Computed properties of Sc3Pt4In (R-3m)

The starting structure is a guess, made by putting other elements into another crystal's structure, and relaxing or resizing it with learned potentials.

Method
The geometry is from r2SCAN (our DFT code, 500 eV cutoff) under symmetry constraints. Single-point runs followed with the hybrid HSE06 (our DFT code). Values from PBEsol (our DFT code) and the machine-learned potential PET-OMat-S follow a separate relaxation.

Computing times, on virtual CPUs of a shared AMD EPYC server
Method | k-points | One run
r2SCAN (our DFT code) | 9×9×9 | 82 s on 1 CPU
r2SCAN (VASP) | 9×9×9 | not given
PBEsol (our DFT code) | 9×9×9 | 48 s on 1 CPU
r2SCAN+SOC (our DFT code) | 9×9×9 | 1.9 min on 2 CPUs
HSE06 (our DFT code) | 9×9×9 | 58 s on 16 CPUs
HSE12s (our DFT code) | 9×9×9 | 45 s on 16 CPUs
PET-OMat-S | n/a | under 1 s on 1 CPU
One run is the wall time to compute the 8-atom cell from scratch, at fixed geometry with those k-points, plus any analysis of its bands, orbitals and charges, which differs between methods.

HSE06 tends to make a metal's bands too wide and its moments too large, so a GGA is often nearer to measurement. The density of states is a broadened average over interpolated bands, and can be 20% or more from the value at the Fermi level itself.

Structure
The crystal is trigonal (R-3m). Its primitive cell in POSCAR format:
Sc3Pt4In
1.0
-4.6253 0 0
2.3127 -4.0057 0
2.3127 1.3352 7.6358
Sc In Pt
3 1 4
Direct
0 0 0
0.4936 0.2468 0.7403
0.5064 0.7532 0.2597
0 0.5 0.5
0.2361 0.118 0.3541
0.7639 0.882 0.6459
0.7405 0.3702 0.1107
0.2595 0.6298 0.8893

Stability
At 0 K, PBEsol finds no imaginary vibration at the zone centre.

Properties
Property | Method and value
Formation energy (eV/atom) | r2SCAN gives −1.190, PBEsol gives −1.082, PET-OMat-S gives −1.080
Volume per atom (Å³) | r2SCAN gives 17.68, PBEsol gives 17.31, PET-OMat-S gives 18.06
Bulk modulus (GPa) | PBEsol gives 151, PET-OMat-S gives 131
Density of states at E_F (states/eV per atom) | r2SCAN gives 0.46, HSE06 gives 0.38, PBEsol gives 0.49
Shear modulus (GPa) | PBEsol gives 36, PET-OMat-S gives 35
Debye temperature from elasticity (K) | PBEsol gives 223, PET-OMat-S gives 219
Highest phonon at Γ (cm⁻¹) | PBEsol gives 266, PET-OMat-S gives 252

It has no band gap in r2SCAN, and the states at the Fermi level are mainly Sc d and Pt d. It has none in HSE06 or HSE12s either.